Relaxed point defects in RbPtSi (Pnma)

Each is one defect in a periodic cell, named by the atoms that it adds and removes. Nearby atoms may have rearranged, and its site needn't be the most stable one. Unless it was free, the lattice is the bulk crystal's, which may come from another functional.

One Pt vacancy (Pt15Rb16Si16), relaxed in r2SCAN:
47
Lattice="8.2688 -8.8359 0 -8.2688 0 -10.6207 -16.5375 17.6718 -21.2413" pbc="T T T"
Si -13.873 9.94 -26.811
Pt -13.243 7.732 -26.566
Pt -19.791 14.359 -26.529
Si -19.158 12.148 -26.33
Rb -16.642 9.94 -24.516
Rb -16.67 14.323 -24.44
Rb -12.463 9.94 -23.25
Rb -12.483 5.436 -23.22
Si -15.057 7.721 -21.404
Si -15.057 12.159 -21.404
Pt -9.026 7.767 -21.295
Pt -15.659 9.94 -21.27
Pt -9.162 3.307 -21.229
Pt -15.666 14.354 -21.161
Si -9.48 9.94 -21.111
Si -9.731 5.542 -20.907
Rb -12.219 7.791 -19.227
Rb -12.219 12.09 -19.227
Rb -8.135 3.283 -17.979
Rb -8.122 7.648 -18.002
Si -5.604 1.104 -16.184
Si -5.607 5.521 -16.133
Pt -4.971 -1.103 -15.945
Pt -4.971 3.312 -15.945
Pt -11.522 5.522 -15.909
Pt -11.52 9.94 -15.948
Si -10.893 3.312 -15.7
Si -10.89 7.732 -15.71
Rb -8.291 1.104 -13.768
Rb -8.401 5.557 -13.819
Rb -4.292 1.104 -12.658
Rb -4.214 -3.227 -12.599
Si -6.765 -1.137 -11.051
Si -6.765 3.346 -11.051
Pt -0.758 -5.558 -10.674
Pt -0.893 -1.098 -10.609
Si -1.513 1.104 -10.483
Pt -7.397 5.526 -10.54
Si -1.462 -3.333 -10.287
Rb -4.02 -1.224 -8.635
Rb -4.02 3.433 -8.635
Rb 0.146 -5.439 -7.382
Rb 0.134 -1.074 -7.358
Si 2.662 -3.312 -5.512
Pt 3.294 -5.523 -5.324
Pt -3.253 1.104 -5.309
Si -2.625 -1.103 -5.079
